Relaxed structures from a DFT study of Al substituting for Si at the Σ11 (113)[1-10] symmetric tilt grain boundary in fluorite CoSi2

They can include metastable forms and reference structures, such as a clean host or a free molecule. Learned potentials proposed many of the starting structures, and made any amorphous part.

A periodic cell (AlCo32Si63), relaxed in r2SCAN:
96
Lattice="10.6311 0 0 0 10.6311 0 0 0 10.6311" pbc="T T T"
Si 1.326 1.325 1.326
Si 3.982 1.332 1.329
Al 6.64 1.327 1.327
Si 9.3 1.332 1.329
Si 1.325 3.992 1.329
Si 3.977 3.989 1.324
Si 6.64 3.99 1.329
Si 9.304 3.989 1.329
Si 1.325 6.641 1.325
Si 3.981 6.647 1.329
Si 6.641 6.641 1.326
Si 9.301 6.646 1.329
Si 1.325 9.303 1.329
Si 3.979 9.294 1.328
Si 6.641 9.305 1.329
Si 9.305 9.294 1.324
Co 0.001 2.66 2.659
Co 5.273 2.695 2.695
Co 2.648 5.321 2.658
Co 7.972 5.319 2.659
Co 0.002 7.968 2.658
Co 5.31 7.969 2.658
Co 2.651 10.628 2.659
Co 8.008 10.593 2.694
Si 1.325 1.332 3.989
Si 3.978 1.323 3.99
Si 6.639 1.331 3.987
Si 9.305 1.327 3.989
Si 1.325 3.985 3.986
Si 3.965 4.008 4.005
Si 6.643 3.989 3.989
Si 9.299 3.99 3.987
Si 1.324 6.647 3.99
Si 3.982 6.642 3.985
Si 6.641 6.647 3.989
Si 9.3 6.64 3.985
Si 1.327 9.297 3.985
Si 3.983 9.305 3.987
Si 6.639 9.294 3.989
Si 9.316 9.287 4.005
Co 2.649 2.659 5.32
Co 7.972 2.66 5.318
Co 5.31 5.321 5.319
Co 10.627 5.316 5.315
Co 2.654 7.972 5.315
Co 7.971 7.968 5.319
Co 0.003 10.629 5.319
Co 5.309 10.628 5.32
Si 1.326 1.325 6.642
Si 3.98 1.332 6.645
Si 6.642 1.325 6.641
Si 9.301 1.331 6.644
Si 1.325 3.993 6.644
Si 3.982 3.985 6.643
Si 6.641 3.992 6.644
Si 9.3 3.985 6.64
Si 1.326 6.641 6.642
Si 3.98 6.647 6.645
Si 6.641 6.641 6.641
Si 9.301 6.647 6.644
Si 1.325 9.301 6.645
Si 3.982 9.297 6.641
Si 6.641 9.302 6.645
Si 9.301 9.297 6.642
Co 0.001 2.659 7.966
Co 5.31 2.66 7.967
Co 2.654 5.315 7.971
Co 7.971 5.321 7.967
Co 5.311 7.967 7.968
Co 10.628 7.973 7.971
Co 2.649 10.628 7.967
Co 7.973 10.628 7.967
Si 1.325 1.332 9.3
Si 3.978 1.328 9.293
Si 6.642 1.332 9.301
Si 9.304 1.323 9.294
Si 1.327 3.985 9.297
Si 3.983 3.99 9.302
Si 6.639 3.988 9.294
Si 9.316 4.008 9.284
Si 1.326 6.647 9.299
Si 3.982 6.64 9.298
Si 6.641 6.647 9.301
Si 9.301 6.642 9.297
Si 1.325 9.297 9.298
Si 3.965 9.287 9.284
Si 6.644 9.293 9.294
Si 9.299 9.305 9.303
Co 2.65 2.66 10.627
Co 8.008 2.696 10.592
Co 0.002 5.32 10.627
Co 5.309 5.319 10.628
Co 2.649 7.968 10.628
Co 7.973 7.968 10.627
Co 0.002 10.628 10.627
Co 5.275 10.593 10.591

A periodic cell (AlCo60Si119), relaxed in r2SCAN with the first 26 atoms held:
180
Lattice="9.3966 6.233 0 -5.638 6.233 0 0 0 24.167" pbc="T T T"
Si -1.751 3.025 0.036
Si 1.753 2.995 0.038
Si 3.632 9.229 0.038
Si 0.128 9.258 0.036
Si -3.774 4.719 1.103
Si 3.744 4.719 1.103
Si 0.012 4.784 1.135
Si 1.891 11.017 1.135
Si -1.89 6.442 1.382
Si 5.627 6.442 1.382
Si 0.009 0.153 1.489
Si 1.889 6.386 1.489
Si 1.903 6.186 22.574
Si 3.783 12.419 22.574
Si -1.891 6.326 22.694
Si 5.626 6.326 22.694
Co -0.003 2.228 22.853
Co 1.876 8.461 22.853
Si -3.765 4.527 23.04
Si 3.752 4.527 23.04
Si -0.001 4.692 23.037
Si 1.878 10.925 23.037
Co -3.831 6.83 24.094
Co 3.687 6.83 24.094
Co 0.06 6.886 24.142
Co 7.578 6.886 24.142
Co -1.872 4.11 2.03
Co 5.644 4.11 2.031
Co 1.87 4.045 2.054
Co 3.749 10.279 2.055
Si 1.881 1.766 2.286
Si -0.001 8.033 2.284
Si 3.763 8 2.286
Si 7.518 8.033 2.284
Si -0.012 3.492 3.289
Si 3.768 3.491 3.273
Si 1.867 9.727 3.29
Si 5.648 9.724 3.274
Co -1.876 7.443 3.448
Co 5.644 7.443 3.449
Co -0.003 1.214 3.481
Co 1.877 7.449 3.478
Si 1.879 5.193 4.045
Si 3.757 11.427 4.048
Si -1.877 5.201 4.052
Si 5.641 5.201 4.052
Si -3.753 6.881 4.72
Si -0.007 6.892 4.736
Si 3.766 6.879 4.714
Si 7.512 6.894 4.745
Co -3.755 4.631 5.249
Co 3.761 4.63 5.248
Co -0.001 4.638 5.259
Co 1.877 10.873 5.261
Si -1.876 8.557 5.539
Si 1.875 8.564 5.548
Si 5.647 8.557 5.54
Si -0.005 2.33 5.552
Si -1.88 4.068 6.441
Si 1.881 4.056 6.425
Si 5.636 4.064 6.441
Si 3.76 10.291 6.425
Co 1.881 1.748 6.721
Co 3.766 7.976 6.71
Co -0.007 7.996 6.751
Co 7.515 8.003 6.763
Si -3.766 5.739 7.244
Si 3.757 5.734 7.245
Si 0.01 5.74 7.251
Si 7.523 5.744 7.255
Si 0.003 1.198 7.947
Si 1.886 7.412 7.915
Si -1.884 7.43 7.952
Si 5.632 7.429 7.955
Co -1.879 5.195 8.505
Co 1.887 5.168 8.502
Co 5.639 5.193 8.51
Co 3.756 11.419 8.494
Si -1.884 2.902 8.738
Si 1.892 2.857 8.672
Si -0.01 9.131 8.728
Si 3.77 9.096 8.658
Si -3.677 4.608 9.688
Si -0.068 4.628 9.678
Si 3.846 4.599 9.705
Si 1.804 10.844 9.707
Co 1.907 8.534 9.916
Co 0.032 2.346 9.989
Co -1.902 8.516 10.014
Co 5.612 8.528 10.006
Si -0.03 0.067 10.485
Si 1.867 6.29 10.487
Si -1.869 6.154 10.613
Si 5.643 6.174 10.607
Co 3.787 10.251 10.73
Co 1.885 4.015 10.766
Si 0.02 7.933 10.938
Si 1.877 1.556 10.95
Si 3.742 7.819 10.956
Si 7.523 7.968 10.951
Co 0.071 5.654 12.01
Co 7.588 5.733 11.99
Si 3.634 3.227 12.117
Si 0.114 3.25 12.119
Co -3.814 5.602 12.059
Co 3.695 5.607 12.059
Al 1.901 9.478 12.12
Si 5.519 9.464 12.117
Si 1.862 1.467 13.218
Si 3.728 7.709 13.232
Si 0.032 7.764 13.192
Si 7.527 7.781 13.19
Si -1.868 6.043 13.461
Si 5.648 6.05 13.469
Si 1.869 6.09 13.579
Si 3.736 12.327 13.564
Co 0.009 2.208 14.143
Co -1.884 8.372 14.108
Co 5.625 8.383 14.12
Co 1.879 8.386 14.224
Si -3.763 4.459 14.366
Si -0.002 4.486 14.371
Si 3.762 4.452 14.367
Si 1.874 10.69 14.397
Si 1.894 2.75 15.377
Si -1.892 2.759 15.363
Si -0.025 8.99 15.376
Si 3.771 8.99 15.389
Co -1.885 5.041 15.533
Co 5.627 5.043 15.545
Co 1.883 5.022 15.575
Co 3.76 11.272 15.57
Si 0 1.057 16.134
Si -1.882 7.283 16.138
Si 5.633 7.286 16.141
Si 1.879 7.266 16.181
Si -3.754 5.587 16.829
Si -0.009 5.595 16.81
Si 3.764 5.585 16.839
Si 7.508 5.602 16.809
Co 1.881 1.608 17.349
Co 7.515 7.853 17.337
Co -0.011 7.846 17.352
Co 3.764 7.841 17.363
Si -1.886 3.927 17.632
Si 1.883 3.913 17.646
Si 5.629 3.924 17.639
Si 3.765 10.152 17.643
Si -0.001 2.189 18.516
Si -1.882 8.416 18.535
Si 1.876 8.424 18.523
Si 5.644 8.417 18.533
Co -0.003 4.499 18.812
Co 1.878 10.735 18.81
Co -3.756 4.483 18.852
Co 3.758 4.481 18.858
Si -3.767 6.738 19.34
Si 0.005 6.74 19.342
Si 3.752 6.736 19.348
Si 7.524 6.744 19.333
Si -1.874 5.053 20.043
Si 1.872 5.052 20.04
Si 5.645 5.053 20.042
Si 3.754 11.286 20.036
Co -0.001 1.069 20.592
Co -1.879 7.289 20.595
Co 1.877 7.302 20.595
Co 5.642 7.29 20.594
Si 3.763 3.346 20.829
Si -0.008 3.385 20.761
Si 1.872 9.62 20.761
Si 5.644 9.581 20.827
Si 1.95 1.623 21.767
Si -0.081 7.879 21.786
Si 3.831 7.857 21.767
Si 7.438 7.878 21.785
Co 1.85 3.908 22.083
Co -1.854 3.96 22.097
Co 5.662 3.96 22.097
Co 3.729 10.142 22.081

A periodic cell (AlCo60Si119), relaxed in r2SCAN with the first 26 atoms held:
180
Lattice="9.3966 6.233 0 -5.638 6.233 0 0 0 24.167" pbc="T T T"
Si -1.751 3.025 0.036
Si 1.753 2.995 0.038
Si 3.632 9.229 0.038
Si 0.128 9.258 0.036
Si -3.774 4.719 1.103
Si 3.744 4.719 1.103
Si 0.012 4.784 1.135
Si 1.891 11.017 1.135
Si -1.89 6.442 1.382
Si 5.627 6.442 1.382
Si 0.009 0.153 1.489
Si 1.889 6.386 1.489
Si 1.903 6.186 22.574
Si 3.783 12.419 22.574
Si -1.891 6.326 22.694
Si 5.626 6.326 22.694
Co -0.003 2.228 22.853
Co 1.876 8.461 22.853
Si -3.765 4.527 23.04
Si 3.752 4.527 23.04
Si -0.001 4.692 23.037
Si 1.878 10.925 23.037
Co -3.831 6.83 24.094
Co 3.687 6.83 24.094
Co 0.06 6.886 24.142
Co 7.578 6.886 24.142
Co -1.873 4.109 2.03
Co 5.645 4.111 2.032
Co 1.87 4.046 2.054
Co 3.749 10.279 2.054
Si 1.88 1.767 2.286
Si -0.001 8.034 2.284
Si 3.763 8 2.286
Si 7.514 8.033 2.283
Si -0.013 3.493 3.288
Si 3.768 3.493 3.274
Si 1.867 9.728 3.291
Si 5.647 9.725 3.274
Co -1.876 7.445 3.448
Co -0.006 1.215 3.478
Co 1.878 7.449 3.478
Co 5.643 7.444 3.451
Si 1.878 5.195 4.047
Si 3.755 11.428 4.046
Si -1.88 5.201 4.05
Si 5.639 5.202 4.054
Si -3.756 6.881 4.713
Si -0.005 6.893 4.735
Si 3.764 6.884 4.722
Si 7.51 6.894 4.744
Co -3.761 4.632 5.248
Co -0.004 4.639 5.257
Co 3.76 4.634 5.25
Co 1.877 10.874 5.263
Si -0.011 2.332 5.548
Si -1.875 8.559 5.539
Si 1.879 8.566 5.548
Si 5.644 8.558 5.545
Si -1.885 4.062 6.435
Si 1.878 4.06 6.425
Si 5.634 4.067 6.442
Si 3.758 10.295 6.431
Co 1.871 1.747 6.709
Co 0.004 7.999 6.747
Co 3.76 7.986 6.723
Co 7.514 7.998 6.764
Si -3.77 5.737 7.244
Si 0.01 5.744 7.245
Si 3.75 5.741 7.248
Si 7.522 5.743 7.258
Si -1.886 7.417 7.912
Si 1.883 7.433 7.947
Si 0.004 1.196 7.95
Si 5.629 7.43 7.956
Co -1.883 5.187 8.494
Co 1.88 5.188 8.497
Co 5.628 5.194 8.509
Co 3.758 11.415 8.513
Si -1.886 2.9 8.738
Si 1.882 2.861 8.662
Si -0.004 9.132 8.727
Si 3.764 9.097 8.674
Si -3.679 4.607 9.695
Si -0.076 4.625 9.67
Si 3.838 4.579 9.717
Si 1.801 10.866 9.687
Co -1.902 8.476 9.932
Co 0.026 2.337 9.996
Co 5.615 8.531 10.007
Co 1.904 8.58 9.993
Si -0.015 0.069 10.498
Si 1.865 6.299 10.491
Si -1.872 6.151 10.603
Si 5.643 6.164 10.609
Co 1.856 4.02 10.732
Co 3.759 10.252 10.768
Si 3.758 7.806 10.945
Si -0.004 7.932 10.936
Si 1.899 1.579 10.952
Si 7.522 7.955 10.956
Co 0.072 5.658 12.007
Co 3.689 5.676 12.044
Co 7.589 5.657 12.012
Al 3.735 3.207 12.117
Si 0.131 3.259 12.12
Co -3.822 5.6 12.052
Si 1.999 9.492 12.119
Si 5.515 9.458 12.118
Si 1.887 1.47 13.228
Si 3.745 7.722 13.222
Si 0.002 7.76 13.192
Si 7.531 7.765 13.188
Si -1.865 6.029 13.455
Si 5.639 6.048 13.472
Si 1.877 6.099 13.568
Si 3.754 12.338 13.569
Co 0.013 2.206 14.137
Co 1.883 8.447 14.136
Co 5.634 8.383 14.12
Co -1.878 8.311 14.197
Si 3.757 4.423 14.386
Si -3.757 4.456 14.369
Si 0 4.485 14.369
Si 1.872 10.727 14.368
Si -1.884 2.759 15.362
Si 1.891 2.754 15.386
Si -0.002 8.988 15.377
Si 3.769 8.992 15.377
Co -1.882 5.039 15.539
Co 5.634 5.042 15.544
Co 1.882 5.038 15.567
Co 3.762 11.271 15.563
Si 0.003 1.059 16.134
Si 1.88 7.293 16.131
Si 5.637 7.284 16.138
Si -1.879 7.268 16.194
Si -3.755 5.586 16.833
Si 0 5.598 16.813
Si 3.764 5.59 16.831
Si 7.513 5.603 16.808
Co 3.761 7.846 17.346
Co 7.517 7.853 17.337
Co 1.875 1.609 17.363
Co 0.007 7.848 17.356
Si -1.885 3.925 17.636
Si 1.883 3.919 17.643
Si 5.635 3.926 17.637
Si 3.764 10.154 17.639
Si -0.005 2.192 18.522
Si -1.876 8.419 18.537
Si 1.886 8.424 18.522
Si 5.641 8.417 18.528
Co -0.001 4.501 18.815
Co 1.882 10.735 18.812
Co -3.757 4.482 18.853
Co 3.76 4.484 18.851
Si -3.768 6.737 19.348
Si 0.01 6.742 19.344
Si 3.752 6.74 19.338
Si 7.524 6.744 19.333
Si -1.873 5.053 20.044
Si 1.876 5.054 20.038
Si 5.645 5.054 20.04
Si 3.754 11.287 20.038
Co -0.003 1.069 20.595
Co -1.877 7.29 20.596
Co 1.882 7.303 20.596
Co 5.641 7.29 20.592
Si 3.765 3.349 20.827
Si -0.008 3.387 20.763
Si 1.873 9.62 20.761
Si 5.644 9.58 20.826
Si 1.951 1.624 21.768
Si -0.079 7.879 21.785
Si 3.832 7.857 21.768
Si 7.437 7.878 21.786
Co 1.85 3.909 22.081
Co -1.855 3.959 22.098
Co 5.663 3.961 22.096
Co 3.729 10.142 22.082

A periodic cell (AlCo60Si119), relaxed in r2SCAN with the first 26 atoms held:
180
Lattice="9.3966 6.233 0 -5.638 6.233 0 0 0 24.167" pbc="T T T"
Si -1.751 3.025 0.036
Si 1.753 2.995 0.038
Si 3.632 9.229 0.038
Si 0.128 9.258 0.036
Si -3.774 4.719 1.103
Si 3.744 4.719 1.103
Si 0.012 4.784 1.135
Si 1.891 11.017 1.135
Si -1.89 6.442 1.382
Si 5.627 6.442 1.382
Si 0.009 0.153 1.489
Si 1.889 6.386 1.489
Si 1.903 6.186 22.574
Si 3.783 12.419 22.574
Si -1.891 6.326 22.694
Si 5.626 6.326 22.694
Co -0.003 2.228 22.853
Co 1.876 8.461 22.853
Si -3.765 4.527 23.04
Si 3.752 4.527 23.04
Si -0.001 4.692 23.037
Si 1.878 10.925 23.037
Co -3.831 6.83 24.094
Co 3.687 6.83 24.094
Co 0.06 6.886 24.142
Co 7.578 6.886 24.142
Co -1.873 4.11 2.03
Co 5.644 4.111 2.032
Co 1.87 4.046 2.054
Co 3.75 10.278 2.053
Si 1.883 1.768 2.287
Si -0.001 8.033 2.285
Si 3.762 8 2.288
Si 7.516 8.033 2.285
Si -0.013 3.493 3.287
Si 3.768 3.496 3.278
Si 1.868 9.723 3.286
Si 5.648 9.724 3.275
Co -0.002 1.216 3.48
Co -1.875 7.447 3.452
Co 1.878 7.447 3.48
Co 5.643 7.443 3.452
Si -1.881 5.204 4.049
Si 1.878 5.194 4.049
Si 3.763 11.429 4.043
Si 5.642 5.2 4.057
Si -3.753 6.885 4.723
Si -0.006 6.896 4.741
Si 3.765 6.883 4.724
Si 7.514 6.895 4.744
Co -3.757 4.633 5.249
Co -0.007 4.64 5.252
Co 3.759 4.636 5.257
Co 1.888 10.871 5.251
Si -1.876 8.562 5.546
Si 5.645 8.557 5.547
Si 0 2.336 5.551
Si 1.877 8.565 5.552
Si -1.882 4.067 6.439
Si 1.874 4.062 6.43
Si 5.643 4.069 6.437
Si 3.763 10.287 6.43
Co 1.88 1.754 6.726
Co 3.759 7.978 6.726
Co -0.004 8.004 6.755
Co 7.524 8.006 6.76
Si -3.764 5.74 7.244
Si -0.012 5.749 7.239
Si 7.554 5.749 7.236
Si 3.752 5.729 7.274
Si -1.886 7.425 7.944
Si 1.877 7.427 7.948
Si 0.009 1.197 7.954
Si 5.639 7.433 7.953
Co -1.89 5.186 8.504
Co 1.816 5.183 8.49
Co 5.703 5.205 8.469
Co 3.774 11.406 8.509
Si -1.888 2.897 8.741
Si 1.894 2.869 8.69
Si -0.005 9.134 8.742
Si 3.769 9.086 8.679
Si -3.676 4.598 9.711
Si -0.09 4.614 9.69
Al 3.856 4.606 9.721
Si 1.819 10.837 9.682
Co 0.013 2.325 10
Co -1.906 8.439 10.011
Co 5.614 8.526 10.018
Co 1.919 8.556 10.002
Si -0.026 0.053 10.495
Si 1.849 6.267 10.493
Si -1.873 6.136 10.628
Si 5.683 6.163 10.598
Co 1.839 3.989 10.787
Co 3.764 10.243 10.771
Si 3.765 7.757 10.95
Si 0.012 7.931 10.95
Si 1.87 1.543 10.953
Si 7.518 7.945 10.964
Co 0.064 5.637 12.035
Co 7.594 5.645 12.026
Si 0.109 3.24 12.131
Si 3.63 3.214 12.106
Co -3.829 5.591 12.075
Co 3.697 5.6 12.127
Si 2.003 9.476 12.121
Si 5.505 9.45 12.127
Si 1.863 1.466 13.223
Si 3.745 7.706 13.223
Si 0.011 7.762 13.185
Si 7.53 7.756 13.196
Si -1.873 6.038 13.472
Si 5.647 6.04 13.478
Si 1.864 6.095 13.585
Si 3.746 12.326 13.584
Co 0.006 2.196 14.149
Co -1.889 8.371 14.115
Co 1.884 8.435 14.143
Co 5.631 8.374 14.124
Si -3.76 4.449 14.374
Si 3.755 4.449 14.367
Si -0.006 4.479 14.376
Si 1.873 10.714 14.373
Si -1.891 2.757 15.365
Si 1.891 2.755 15.377
Si -0.015 8.989 15.36
Si 3.767 8.985 15.38
Co -1.887 5.037 15.542
Co 5.632 5.035 15.546
Co 1.878 5.03 15.577
Co 3.759 11.262 15.575
Si 0 1.05 16.139
Si -1.883 7.281 16.139
Si 1.879 7.285 16.134
Si 5.634 7.278 16.142
Si -3.755 5.585 16.833
Si -0.009 5.598 16.81
Si 3.762 5.584 16.83
Si 7.51 5.597 16.811
Co 1.881 1.607 17.35
Co -0.003 7.849 17.338
Co 7.514 7.848 17.34
Co 3.759 7.839 17.351
Si -1.887 3.923 17.635
Si 1.883 3.914 17.644
Si 5.631 3.922 17.635
Si 3.762 10.147 17.644
Si -0.001 2.189 18.517
Si -1.878 8.416 18.528
Si 1.877 8.422 18.517
Si 5.639 8.415 18.53
Co -0.002 4.499 18.812
Co 1.878 10.731 18.813
Co -3.758 4.481 18.854
Co 3.759 4.481 18.853
Si -3.767 6.737 19.341
Si 0.006 6.742 19.334
Si 3.75 6.737 19.341
Si 7.524 6.742 19.335
Si -1.874 5.052 20.042
Si 1.873 5.052 20.037
Si 5.644 5.052 20.041
Si 3.753 11.285 20.038
Co -0.001 1.069 20.593
Co -1.877 7.29 20.592
Co 1.878 7.302 20.593
Co 5.64 7.289 20.593
Si 3.764 3.346 20.827
Si -0.008 3.385 20.761
Si 1.872 9.618 20.761
Si 5.643 9.579 20.827
Si 1.951 1.624 21.766
Si -0.08 7.878 21.784
Si 3.83 7.857 21.766
Si 7.437 7.878 21.785
Co 1.85 3.908 22.082
Co -1.854 3.959 22.097
Co 5.663 3.959 22.097
Co 3.729 10.141 22.082

A periodic cell (AlCo60Si119), relaxed in r2SCAN with the first 26 atoms held:
180
Lattice="9.3966 6.233 0 -5.638 6.233 0 0 0 24.167" pbc="T T T"
Si -1.751 3.025 0.036
Si 1.753 2.995 0.038
Si 3.632 9.229 0.038
Si 0.128 9.258 0.036
Si -3.774 4.719 1.103
Si 3.744 4.719 1.103
Si 0.012 4.784 1.135
Si 1.891 11.017 1.135
Si -1.89 6.442 1.382
Si 5.627 6.442 1.382
Si 0.009 0.153 1.489
Si 1.889 6.386 1.489
Si 1.903 6.186 22.574
Si 3.783 12.419 22.574
Si -1.891 6.326 22.694
Si 5.626 6.326 22.694
Co -0.003 2.228 22.853
Co 1.876 8.461 22.853
Si -3.765 4.527 23.04
Si 3.752 4.527 23.04
Si -0.001 4.692 23.037
Si 1.878 10.925 23.037
Co -3.831 6.83 24.094
Co 3.687 6.83 24.094
Co 0.06 6.886 24.142
Co 7.578 6.886 24.142
Co -1.873 4.109 2.031
Co 5.644 4.109 2.031
Co 1.87 4.045 2.054
Co 3.749 10.278 2.054
Si 1.882 1.766 2.288
Si -0.001 8.032 2.285
Si 3.762 7.999 2.288
Si 7.516 8.032 2.285
Si -0.012 3.491 3.289
Si 3.768 3.489 3.274
Si 1.867 9.724 3.289
Si 5.648 9.722 3.274
Co -0.003 1.213 3.481
Co -1.875 7.442 3.451
Co 1.876 7.447 3.481
Co 5.643 7.441 3.451
Si 1.877 5.192 4.048
Si 3.757 11.425 4.048
Si -1.877 5.199 4.054
Si 5.64 5.198 4.054
Si -3.753 6.878 4.72
Si -0.006 6.89 4.742
Si 3.765 6.878 4.719
Si 7.511 6.89 4.743
Co -3.757 4.627 5.249
Co 3.759 4.628 5.249
Co -0.002 4.635 5.261
Co 1.878 10.868 5.261
Si -1.874 8.554 5.545
Si 5.644 8.553 5.545
Si -0.005 2.328 5.553
Si 1.875 8.561 5.553
Si -1.882 4.059 6.439
Si 1.88 4.053 6.428
Si 5.635 4.059 6.438
Si 3.76 10.285 6.427
Co 1.88 1.742 6.722
Co 3.759 7.975 6.722
Co -0.001 7.994 6.762
Co 7.516 7.994 6.763
Si -3.766 5.733 7.245
Si 3.751 5.732 7.246
Si 0.008 5.737 7.252
Si 7.526 5.737 7.254
Si 0.004 1.188 7.948
Si 1.884 7.421 7.948
Si -1.886 7.423 7.952
Si 5.632 7.422 7.954
Co -1.882 5.186 8.5
Co 1.88 5.172 8.505
Co 5.634 5.184 8.498
Co 3.762 11.404 8.502
Si -1.886 2.895 8.738
Si 1.888 2.856 8.671
Si -0.005 9.128 8.738
Si 3.766 9.088 8.671
Si -3.678 4.597 9.696
Si -0.073 4.62 9.678
Si 3.839 4.596 9.696
Si 1.807 10.855 9.68
Co 0.03 2.336 9.988
Co -1.902 8.515 10.007
Co 5.613 8.518 10.007
Co 1.908 8.565 9.991
Si -0.022 0.056 10.483
Si 1.858 6.286 10.487
Si -1.87 6.151 10.601
Si 5.648 6.154 10.599
Co 1.881 4.005 10.763
Co 3.765 10.238 10.758
Si 1.879 1.553 10.947
Si 3.759 7.787 10.952
Si 0.008 7.945 10.953
Si 7.525 7.948 10.953
Co -3.815 5.595 12.044
Co 0.064 5.636 11.993
Co 3.694 5.583 12.037
Co 7.591 5.66 11.954
Si 0.108 3.244 12.113
Si 3.643 3.216 12.114
Si 1.997 9.452 12.112
Si 5.518 9.454 12.115
Si 1.863 1.464 13.212
Si 0.01 7.741 13.187
Si 3.754 7.68 13.219
Si 7.534 7.739 13.189
Si -1.872 6.033 13.457
Si 5.631 6.034 13.467
Si 1.868 6.066 13.551
Si 3.767 12.33 13.58
Co 0.009 2.207 14.136
Co 1.889 8.343 14.141
Co -1.89 8.364 14.109
Co 5.635 8.373 14.11
Si -3.747 4.441 14.37
Si 3.747 4.437 14.368
Si -0.005 4.481 14.362
Al 1.876 10.712 14.351
Si -1.89 2.756 15.357
Si 1.892 2.75 15.376
Si -0.001 8.998 15.352
Si 3.76 9 15.367
Co -1.875 5.041 15.536
Co 1.873 5.024 15.566
Co 5.568 5.054 15.573
Co 3.824 11.286 15.601
Si 0.005 1.063 16.138
Si -1.876 7.288 16.139
Si 1.878 7.28 16.147
Si 5.628 7.292 16.143
Si -3.73 5.597 16.85
Si -0.005 5.603 16.811
Si 7.51 5.6 16.788
Si 3.741 5.597 16.851
Co -0.002 7.855 17.341
Co 7.515 7.856 17.337
Co 1.888 1.618 17.354
Co 3.754 7.854 17.355
Si -1.883 3.927 17.633
Si 1.884 3.921 17.643
Si 5.623 3.93 17.637
Si 3.77 10.159 17.644
Si 0 2.192 18.516
Si -1.873 8.424 18.532
Si 1.875 8.431 18.518
Si 5.639 8.421 18.529
Co -0.001 4.504 18.812
Co 1.878 10.74 18.807
Co -3.748 4.485 18.862
Co 3.752 4.486 18.864
Si -3.764 6.741 19.341
Si 0.007 6.747 19.336
Si 3.75 6.743 19.341
Si 7.524 6.747 19.33
Si -1.868 5.055 20.046
Si 1.87 5.057 20.043
Si 5.643 5.054 20.04
Si 3.755 11.287 20.035
Co -0.001 1.071 20.592
Co -1.876 7.292 20.594
Co 1.878 7.307 20.593
Co 5.641 7.291 20.592
Si 3.763 3.348 20.831
Si -0.007 3.387 20.761
Si 1.871 9.625 20.759
Si 5.645 9.58 20.83
Si 1.951 1.624 21.767
Si -0.08 7.88 21.786
Si 3.831 7.858 21.767
Si 7.438 7.879 21.785
Co 1.849 3.908 22.084
Co -1.853 3.959 22.099
Co 5.663 3.961 22.097
Co 3.729 10.143 22.081
